Relaxed structures from a DFT study of the bcc W(110) / C54 TiSi2(001) junction

They can include metastable forms and reference structures, such as a clean host or a free molecule. Learned potentials proposed many of the starting structures, and made any amorphous part.

The stack (40 Si, 20 Ti and 55 W atoms), relaxed in r2SCAN under constraints:
115
Lattice="8.2491 0 0 0.3295 9.5011 0 0 0 33" pbc="T T F"
W 1.515 0.432 6.5
W 4.544 1.296 6.5
W 7.574 2.159 6.5
W 2.355 3.023 6.5
W 5.384 3.887 6.5
W 0.165 4.751 6.5
W 3.194 5.614 6.5
W 6.224 6.478 6.5
W 1.005 7.342 6.5
W 4.034 8.206 6.5
W 7.064 9.069 6.5
W 0 0 8.737
W 3.03 0.864 8.737
W 6.059 1.727 8.737
W 0.84 2.591 8.737
W 3.869 3.455 8.737
W 6.899 4.319 8.737
W 1.68 5.182 8.737
W 4.709 6.046 8.737
W 7.739 6.91 8.737
W 2.519 7.774 8.737
W 5.549 8.637 8.737
W 1.518 0.429 10.978
W 4.545 1.3 10.982
W 7.576 2.162 10.977
W 2.358 3.018 10.984
W 5.381 3.892 10.984
W 8.412 4.748 10.977
W 3.193 5.61 10.982
W 6.221 6.481 10.978
W 1.004 7.339 10.976
W 4.034 8.206 10.977
W 7.064 9.073 10.976
W 3.039 0.863 13.215
W 6.063 1.742 13.2
W 0.844 2.579 13.204
W 3.869 3.455 13.229
W 6.895 4.33 13.204
W 1.676 5.167 13.199
W 4.7 6.046 13.214
W 7.732 6.918 13.2
W 2.522 7.77 13.2
W 5.546 8.641 13.201
W 0.336 9.493 13.201
W 4.646 1.378 15.418
W 7.608 2.155 15.409
W 8.379 4.754 15.409
W 3.093 5.533 15.418
W 1.016 7.325 15.41
W 4.034 8.205 15.433
W 7.052 9.086 15.411
W 1.571 0.35 15.478
W 2.312 2.939 15.493
W 5.428 3.971 15.492
W 6.169 6.56 15.477
Si 2.537 8.186 17.529
Si 5.532 8.217 17.53
Si 6.531 1.093 17.566
Si 1.212 5.812 17.564
Ti 3.618 1.03 17.749
Si 0.918 1.17 17.711
Si 6.823 5.734 17.707
Ti 4.122 5.871 17.749
Si 5.169 3.234 17.824
Ti 7.995 3.452 17.774
Si 2.568 3.666 17.829
Ti 8.159 8.202 17.775
Ti 4.035 8.202 19.736
Si 5.16 1.022 19.842
Si 2.58 5.88 19.842
Si 2.352 1.105 19.881
Ti 7.881 1.082 19.863
Si 1.156 3.43 19.894
Ti 3.87 3.451 19.935
Si 6.583 3.472 19.893
Si 5.388 5.797 19.881
Ti 8.108 5.821 19.862
Si 1.305 8.175 19.876
Si 6.764 8.228 19.876
Si 3.149 2.204 22.013
Ti 5.881 2.245 21.993
Si 0.372 2.296 22
Si 7.368 4.606 22
Ti 1.859 4.657 21.994
Si 4.591 4.699 22.013
Si 3.34 6.994 21.969
Ti 6.064 7.014 22.004
Si 0.541 7.06 21.997
Si 7.529 9.344 21.997
Ti 2.005 9.389 22.004
Si 4.729 9.41 21.969
Si 7.279 2.234 24.143
Ti 1.767 2.263 24.15
Si 4.503 2.293 24.143
Si 3.237 4.61 24.143
Ti 5.973 4.639 24.15
Si 0.461 4.668 24.143
Ti 1.931 7.014 24.15
Si 4.668 7.043 24.143
Si 7.444 6.985 24.143
Si 0.626 9.418 24.143
Si 3.401 9.36 24.143
Ti 6.138 9.389 24.15
Si 1.051 1.047 26.271
Ti 3.788 1.076 26.264
Si 6.524 1.105 26.271
Si 5.258 3.422 26.271
Si 2.482 3.48 26.271
Ti 7.994 3.451 26.264
Si 1.216 5.797 26.271
Ti 3.952 5.826 26.264
Si 6.689 5.856 26.271
Si 2.647 8.231 26.271
Si 5.422 8.172 26.271
Ti 8.159 8.202 26.264

The stack (40 Si, 20 Ti and 55 W atoms), relaxed in r2SCAN under constraints:
115
Lattice="8.2491 0 0 0.3295 9.5011 0 0 0 33" pbc="T T F"
W 1.515 0.432 6.5
W 4.544 1.296 6.5
W 7.574 2.159 6.5
W 2.355 3.023 6.5
W 5.384 3.887 6.5
W 0.165 4.751 6.5
W 3.194 5.614 6.5
W 6.224 6.478 6.5
W 1.005 7.342 6.5
W 4.034 8.206 6.5
W 7.064 9.069 6.5
W 0 0 8.737
W 3.03 0.864 8.737
W 6.059 1.727 8.737
W 0.84 2.591 8.737
W 3.869 3.455 8.737
W 6.899 4.319 8.737
W 1.68 5.182 8.737
W 4.709 6.046 8.737
W 7.739 6.91 8.737
W 2.519 7.774 8.737
W 5.549 8.637 8.737
W 1.519 0.438 10.98
W 4.549 1.296 10.979
W 7.576 2.151 10.989
W 2.352 3.027 10.986
W 5.379 3.88 10.975
W 8.411 4.743 10.975
W 3.191 5.618 10.98
W 6.223 6.474 10.975
W 1.005 7.343 10.975
W 4.035 8.208 10.978
W 7.065 9.067 10.979
W 3.036 0.88 13.206
W 6.062 1.722 13.224
W 0.842 2.591 13.228
W 3.871 3.454 13.212
W 6.889 4.298 13.197
W 1.671 5.187 13.204
W 4.701 6.046 13.197
W 7.736 6.899 13.19
W 2.515 7.79 13.202
W 5.548 8.627 13.206
W 0.341 9.491 13.213
W 1.619 0.521 15.422
W 8.294 4.682 15.383
W 3.128 5.683 15.432
W 6.229 6.475 15.397
W 4.007 8.188 15.424
W 7.13 9 15.429
W 4.591 1.246 15.465
W 7.551 2.092 15.496
W 2.415 3.111 15.485
W 5.329 3.906 15.467
W 0.994 7.325 15.47
Si 7.748 7.166 17.534
Si 3.407 0.153 17.601
Si 6.562 4.793 17.563
Si 2.412 7.259 17.577
Ti 0.495 0.015 17.713
Si 6.042 0.189 17.7
Si 3.792 4.716 17.655
Ti 1.099 4.853 17.713
Ti 5.08 7.199 17.73
Si 2.031 2.247 17.759
Ti 4.972 2.49 17.798
Si 7.762 2.563 17.914
Ti 2.994 6.007 19.826
Si 8.437 6.001 19.848
Ti 7.191 8.397 19.839
Ti 2.825 1.245 19.932
Si 8.281 1.239 19.946
Si 5.608 1.304 19.938
Si 1.587 3.64 19.927
Si 4.216 3.609 19.921
Si 5.803 6.027 19.859
Si 1.754 8.408 19.851
Si 4.369 8.387 19.876
Ti 7.013 3.675 19.956
Si 2.079 0.011 22.037
Ti 4.833 0.073 22.027
Si 7.586 0.097 22.034
Ti 0.799 2.456 22.041
Si 2.25 4.808 22.026
Ti 5.011 4.834 22.019
Si 7.773 4.904 22.041
Ti 0.963 7.206 22.015
Si 3.72 7.238 22.013
Si 6.451 7.167 22.012
Si 6.285 2.416 22.06
Si 3.56 2.492 22.053
Ti 0.715 0.08 24.203
Si 3.452 0.109 24.196
Si 6.228 0.05 24.196
Si 2.185 2.426 24.196
Ti 4.922 2.455 24.203
Si 7.659 2.484 24.196
Ti 0.88 4.83 24.203
Si 6.392 4.801 24.196
Si 3.617 4.859 24.196
Si 2.35 7.176 24.196
Ti 5.087 7.205 24.203
Si 7.824 7.235 24.196
Si 4.206 1.238 26.324
Si 1.431 1.296 26.324
Ti 6.943 1.267 26.317
Si 0.164 3.613 26.324
Ti 2.901 3.642 26.317
Si 5.638 3.672 26.324
Si 1.596 6.047 26.324
Si 4.371 5.989 26.324
Ti 7.108 6.018 26.317
Si 0.329 8.364 26.324
Ti 3.066 8.393 26.317
Si 5.803 8.422 26.324

The stack (40 Si, 20 Ti and 55 W atoms), relaxed in r2SCAN under constraints:
115
Lattice="8.2491 0 0 0.3295 9.5011 0 0 0 33" pbc="T T F"
W 1.515 0.432 6.5
W 4.544 1.296 6.5
W 7.574 2.159 6.5
W 2.355 3.023 6.5
W 5.384 3.887 6.5
W 0.165 4.751 6.5
W 3.194 5.614 6.5
W 6.224 6.478 6.5
W 1.005 7.342 6.5
W 4.034 8.206 6.5
W 7.064 9.069 6.5
W 0 0 8.737
W 3.03 0.864 8.737
W 6.059 1.727 8.737
W 0.84 2.591 8.737
W 3.869 3.455 8.737
W 6.899 4.319 8.737
W 1.68 5.182 8.737
W 4.709 6.046 8.737
W 7.739 6.91 8.737
W 2.519 7.774 8.737
W 5.549 8.637 8.737
W 1.51 0.428 10.976
W 4.541 1.289 10.976
W 7.572 2.163 10.979
W 2.354 3.02 10.976
W 5.384 3.887 10.975
W 0.166 4.754 10.977
W 3.196 5.611 10.979
W 6.227 6.485 10.977
W 1.009 7.345 10.976
W 4.037 8.199 10.986
W 7.061 9.076 10.986
W 0.001 0.003 13.213
W 3.023 0.845 13.198
W 6.049 1.736 13.207
W 0.837 2.596 13.199
W 3.871 3.439 13.195
W 6.897 4.335 13.197
W 1.682 5.176 13.2
W 4.72 6.037 13.208
W 7.745 6.929 13.199
W 2.519 7.77 13.214
W 5.549 8.637 13.223
W 4.428 1.205 15.402
W 7.506 2.234 15.429
W 2.371 3.026 15.407
W 8.395 4.746 15.41
W 3.262 5.541 15.429
W 6.339 6.571 15.407
W 1.463 0.462 15.463
W 5.383 3.885 15.47
W 1.056 7.308 15.463
W 3.99 8.121 15.481
W 7.113 9.157 15.48
Si 2.661 1.456 17.585
Si 3.919 3.822 17.551
Si 6.839 3.922 17.557
Si 8.112 6.292 17.589
Si 8.221 1.381 17.671
Ti 5.524 1.549 17.708
Ti 1.254 3.871 17.731
Ti 5.235 6.189 17.708
Si 2.537 6.36 17.677
Si 6.798 8.433 17.811
Ti 1.426 8.626 17.796
Si 4.285 8.8 17.83
Si 4.599 2.668 19.848
Ti 7.405 2.674 19.829
Ti 3.355 5.067 19.83
Si 6.162 5.075 19.848
Si 0.392 0.272 19.927
Ti 3.183 0.337 19.943
Si 5.996 0.314 19.925
Si 1.972 2.691 19.865
Si 0.538 5.053 19.867
Si 4.766 7.426 19.927
Ti 7.575 7.407 19.94
Si 2.115 7.471 19.93
Ti 1.178 1.501 22.02
Si 6.668 1.474 22.026
Si 3.938 1.567 22.038
Si 2.621 3.837 22.012
Ti 5.379 3.872 22.015
Si 8.138 3.906 22.012
Ti 1.331 6.242 22.021
Si 6.822 6.177 22.037
Si 4.09 6.269 22.027
Ti 5.544 8.622 22.037
Si 2.782 8.586 22.057
Si 8.306 8.658 22.056
Si 2.56 1.467 24.196
Ti 5.297 1.496 24.203
Si 8.034 1.525 24.196
Si 6.767 3.842 24.196
Ti 1.255 3.872 24.203
Si 3.992 3.901 24.196
Si 2.725 6.218 24.196
Ti 5.462 6.247 24.203
Si 8.199 6.276 24.196
Ti 1.42 8.622 24.203
Si 6.932 8.593 24.196
Si 4.156 8.651 24.196
Si 1.806 0.338 26.324
Si 4.581 0.279 26.324
Ti 7.318 0.309 26.318
Si 0.539 2.655 26.324
Ti 3.276 2.684 26.318
Si 6.013 2.713 26.324
Si 4.746 5.03 26.324
Si 1.971 5.088 26.324
Ti 7.483 5.059 26.318
Si 0.704 7.405 26.324
Ti 3.441 7.434 26.318
Si 6.178 7.464 26.324

The stack (40 Si, 20 Ti and 55 W atoms), relaxed in r2SCAN under constraints:
115
Lattice="8.2491 0 0 0.3295 9.5011 0 0 0 33" pbc="T T F"
W 1.515 0.432 6.5
W 4.544 1.296 6.5
W 7.574 2.159 6.5
W 2.355 3.023 6.5
W 5.384 3.887 6.5
W 0.165 4.751 6.5
W 3.194 5.614 6.5
W 6.224 6.478 6.5
W 1.005 7.342 6.5
W 4.034 8.206 6.5
W 7.064 9.069 6.5
W 0 0 8.737
W 3.03 0.864 8.737
W 6.059 1.727 8.737
W 0.84 2.591 8.737
W 3.869 3.455 8.737
W 6.899 4.319 8.737
W 1.68 5.182 8.737
W 4.709 6.046 8.737
W 7.739 6.91 8.737
W 2.519 7.774 8.737
W 5.549 8.637 8.737
W 1.513 0.43 10.992
W 4.539 1.293 10.991
W 7.571 2.15 10.981
W 2.351 3.015 10.98
W 5.381 3.879 10.975
W 8.412 4.748 10.971
W 3.193 5.618 10.969
W 6.229 6.484 10.969
W 1.007 7.348 10.979
W 4.036 8.215 10.984
W 7.066 9.072 10.985
W 6.063 1.707 13.224
W 0.823 2.584 13.207
W 3.862 3.442 13.195
W 6.894 4.318 13.173
W 1.68 5.182 13.173
W 4.73 6.055 13.169
W 7.748 6.924 13.198
W 2.528 7.788 13.218
W 5.548 8.649 13.223
W 0.34 9.499 13.239
W 3.024 0.865 13.26
W 3.25 5.626 15.325
W 7.496 2.174 15.445
W 2.296 3.039 15.427
W 5.342 3.886 15.388
W 8.411 4.758 15.373
W 6.243 6.446 15.398
W 1.048 7.296 15.44
W 1.483 0.451 15.545
W 4.532 1.339 15.528
W 4.064 8.202 15.468
W 7.058 9.037 15.469
Si 1.904 5.22 17.326
Si 3.677 3.286 17.493
Si 5.683 7.99 17.528
Si 7.39 5.508 17.618
Si 8.281 7.967 17.646
Si 3.693 0.362 17.681
Ti 0.601 3.102 17.726
Si 6.264 3.328 17.696
Ti 4.772 5.663 17.681
Ti 2.705 7.635 17.77
Ti 6.651 0.71 17.897
Si 1.128 0.602 18.058
Ti 2.784 4.64 19.744
Si 4.218 7.021 19.831
Ti 6.967 7.059 19.776
Si 4.015 2.221 19.86
Si 8.199 4.622 19.871
Si 5.618 4.669 19.907
Si 1.452 7.098 19.939
Si 5.323 0.021 19.956
Si 1.378 2.257 19.962
Ti 6.854 2.309 20.033
Ti 2.967 9.411 20.027
Si 8.387 9.413 19.974
Si 2.074 3.476 22.017
Ti 4.797 3.468 22.038
Ti 0.751 5.84 22.032
Si 6.262 5.816 22.006
Si 3.505 5.855 21.967
Ti 4.943 8.23 22.011
Si 7.677 8.215 22.045
Ti 0.587 1.113 22.081
Si 6.095 1.056 22.097
Si 3.33 1.184 22.081
Si 7.554 3.558 22.079
Si 2.208 8.163 22.079
Si 1.974 1.081 24.202
Ti 4.711 1.11 24.209
Si 7.448 1.139 24.202
Ti 0.669 3.485 24.209
Si 3.406 3.515 24.202
Si 6.181 3.456 24.202
Si 2.139 5.832 24.202
Ti 4.876 5.861 24.209
Si 7.613 5.89 24.202
Ti 0.834 8.236 24.209
Si 6.346 8.207 24.202
Si 3.571 8.265 24.202
Ti 2.69 2.298 26.323
Si 5.427 2.327 26.33
Si 8.202 2.269 26.33
Si 4.16 4.644 26.33
Si 1.385 4.702 26.33
Ti 6.897 4.673 26.323
Ti 2.855 7.048 26.323
Si 8.367 7.019 26.33
Si 5.592 7.078 26.33
Si 4.325 9.394 26.33
Ti 7.062 9.424 26.323
Si 1.549 9.453 26.33

The stack (40 Si, 20 Ti and 54 W atoms), relaxed in r2SCAN under constraints:
114
Lattice="8.2491 0 0 0.3295 9.5011 0 0 0 33" pbc="T T F"
W 1.515 0.432 6.5
W 4.544 1.296 6.5
W 7.574 2.159 6.5
W 2.355 3.023 6.5
W 5.384 3.887 6.5
W 0.165 4.751 6.5
W 3.194 5.614 6.5
W 6.224 6.478 6.5
W 1.005 7.342 6.5
W 4.034 8.206 6.5
W 7.064 9.069 6.5
W 0 0 8.737
W 3.03 0.864 8.737
W 6.059 1.727 8.737
W 0.84 2.591 8.737
W 3.869 3.455 8.737
W 6.899 4.319 8.737
W 1.68 5.182 8.737
W 4.709 6.046 8.737
W 7.739 6.91 8.737
W 2.519 7.774 8.737
W 5.549 8.637 8.737
W 1.522 0.436 10.97
W 4.554 1.294 10.992
W 7.572 2.16 10.982
W 2.344 3.027 10.991
W 5.377 3.882 10.972
W 8.408 4.751 10.974
W 3.19 5.614 10.979
W 6.223 6.468 10.975
W 1.005 7.349 10.972
W 4.039 8.207 10.979
W 7.073 9.069 10.968
W 0.02 0.02 13.204
W 3.028 0.879 13.215
W 6.084 1.726 13.236
W 0.811 2.593 13.229
W 3.856 3.441 13.217
W 6.874 4.291 13.218
W 1.65 5.201 13.189
W 4.71 6.028 13.189
W 7.746 6.911 13.179
W 2.529 7.792 13.198
W 5.579 8.625 13.183
W 4.648 1.194 15.415
W 2.207 3.132 15.422
W 8.303 4.768 15.366
W 3.173 5.651 15.395
W 6.217 6.434 15.424
W 1.029 7.369 15.442
W 4.134 8.196 15.376
W 7.189 9.043 15.368
W 1.569 0.523 15.477
W 5.241 3.792 15.508
Ti 7.41 2.068 17.232
Si 6.432 4.581 17.49
Si 4.672 6.76 17.501
Si 0.66 9.121 17.468
Si 6.014 9.301 17.51
Si 1.953 1.988 17.636
Si 2.101 6.644 17.631
Si 4.702 2.18 17.683
Si 0.759 4.265 17.677
Ti 7.628 6.855 17.678
Ti 3.413 9.174 17.728
Ti 3.397 4.35 17.765
Si 0.499 2.007 19.655
Si 6.099 2.07 19.666
Ti 7.64 9.151 19.705
Ti 3.277 2.051 19.802
Si 1.971 4.445 19.822
Si 4.826 4.382 19.829
Ti 7.488 4.419 19.793
Si 0.721 6.743 19.809
Ti 3.457 6.787 19.786
Si 6.172 6.836 19.784
Si 4.896 9.133 19.769
Si 2.072 9.207 19.832
Si 2.562 0.808 21.907
Ti 5.304 0.868 21.867
Si 8.024 0.884 21.878
Ti 1.243 3.202 21.89
Si 6.768 3.182 21.908
Si 4.002 3.281 21.905
Si 2.736 5.57 21.932
Ti 5.473 5.618 21.923
Si 8.196 5.637 21.918
Si 6.943 7.95 21.89
Ti 1.418 7.97 21.93
Si 4.152 8.023 21.922
Si 6.686 0.825 24.054
Ti 1.174 0.854 24.06
Si 3.911 0.883 24.054
Si 2.644 3.2 24.054
Ti 5.381 3.23 24.06
Si 8.118 3.259 24.054
Ti 1.339 5.605 24.06
Si 4.076 5.634 24.054
Si 6.851 5.576 24.054
Si 2.809 7.951 24.054
Ti 5.546 7.98 24.06
Si 8.283 8.009 24.054
Si 4.665 2.013 26.182
Ti 7.402 2.042 26.175
Si 1.89 2.071 26.182
Si 0.623 4.388 26.182
Ti 3.36 4.417 26.175
Si 6.097 4.446 26.182
Si 2.055 6.822 26.182
Si 4.83 6.763 26.182
Ti 7.567 6.792 26.175
Si 0.788 9.139 26.182
Ti 3.525 9.168 26.175
Si 6.262 9.197 26.182

One of the parted halves (55 W atoms), relaxed in r2SCAN with the first 22 atoms held:
55
Lattice="8.2491 0 0 0.3295 9.5011 0 0 0 33" pbc="T T F"
W 1.515 0.432 6.5
W 4.544 1.296 6.5
W 7.574 2.159 6.5
W 2.355 3.023 6.5
W 5.384 3.887 6.5
W 0.165 4.751 6.5
W 3.194 5.614 6.5
W 6.224 6.478 6.5
W 1.005 7.342 6.5
W 4.034 8.206 6.5
W 7.064 9.069 6.5
W 0 0 8.737
W 3.03 0.864 8.737
W 6.059 1.727 8.737
W 0.84 2.591 8.737
W 3.869 3.455 8.737
W 6.899 4.319 8.737
W 1.68 5.182 8.737
W 4.709 6.046 8.737
W 7.739 6.91 8.737
W 2.519 7.774 8.737
W 5.549 8.637 8.737
W 1.515 0.432 10.977
W 4.544 1.295 10.977
W 7.574 2.159 10.977
W 2.354 3.023 10.977
W 5.384 3.887 10.977
W 0.165 4.75 10.977
W 3.194 5.614 10.977
W 6.224 6.478 10.977
W 1.004 7.341 10.977
W 4.034 8.205 10.977
W 7.064 9.069 10.977
W 0 0 13.221
W 3.03 0.863 13.221
W 6.059 1.727 13.221
W 0.84 2.591 13.221
W 3.869 3.454 13.221
W 6.899 4.318 13.221
W 1.68 5.182 13.221
W 4.709 6.046 13.22
W 7.739 6.91 13.221
W 2.519 7.773 13.221
W 5.549 8.637 13.221
W 1.515 0.431 15.379
W 4.544 1.295 15.379
W 7.574 2.159 15.379
W 2.354 3.023 15.379
W 5.384 3.886 15.379
W 0.164 4.75 15.379
W 3.194 5.613 15.379
W 6.223 6.477 15.379
W 1.005 7.341 15.379
W 4.033 8.205 15.379
W 7.064 9.069 15.379

One of the parted halves (40 Si and 20 Ti atoms), relaxed in r2SCAN with the first 24 atoms held:
60
Lattice="8.2491 0 0 0.3295 9.5011 0 0 0 33" pbc="T T F"
Si 7.279 2.234 24.143
Ti 1.767 2.263 24.15
Si 4.503 2.293 24.143
Si 3.237 4.61 24.143
Ti 5.973 4.639 24.15
Si 0.461 4.668 24.143
Ti 1.931 7.014 24.15
Si 4.668 7.043 24.143
Si 7.444 6.985 24.143
Si 0.626 9.418 24.143
Si 3.401 9.36 24.143
Ti 6.138 9.389 24.15
Si 1.051 1.047 26.271
Ti 3.788 1.076 26.264
Si 6.524 1.105 26.271
Si 5.258 3.422 26.271
Si 2.482 3.48 26.271
Ti 7.994 3.451 26.264
Si 1.216 5.797 26.271
Ti 3.952 5.826 26.264
Si 6.689 5.856 26.271
Si 2.647 8.231 26.271
Si 5.422 8.172 26.271
Ti 8.159 8.202 26.264
Si 1.102 1.039 17.739
Ti 3.788 1.076 17.742
Si 6.473 1.114 17.74
Si 5.329 3.414 17.743
Si 2.411 3.477 17.748
Ti 7.997 3.456 17.747
Ti 3.953 5.825 17.746
Si 2.577 8.239 17.742
Si 5.492 8.173 17.748
Ti 8.156 8.197 17.747
Si 1.317 5.798 17.755
Si 6.589 5.856 17.754
Ti 8.077 5.826 19.848
Si 5.175 1.047 19.876
Si 2.4 1.105 19.875
Ti 7.912 1.076 19.865
Si 1.131 3.422 19.882
Ti 3.87 3.449 19.859
Si 6.609 3.479 19.879
Si 5.332 5.797 19.887
Si 2.573 5.856 19.887
Si 1.295 8.173 19.878
Ti 4.034 8.204 19.859
Si 6.774 8.231 19.882
Si 3.161 2.227 22.004
Si 0.372 2.299 22.007
Ti 5.892 2.264 22.001
Ti 1.85 4.638 22.003
Si 7.37 4.606 22.003
Si 4.577 4.67 22.008
Si 0.534 7.047 22.003
Si 3.327 6.983 22.008
Ti 6.055 7.015 22.003
Ti 2.013 9.389 22
Si 4.744 9.426 22.004
Si 7.533 9.353 22.007
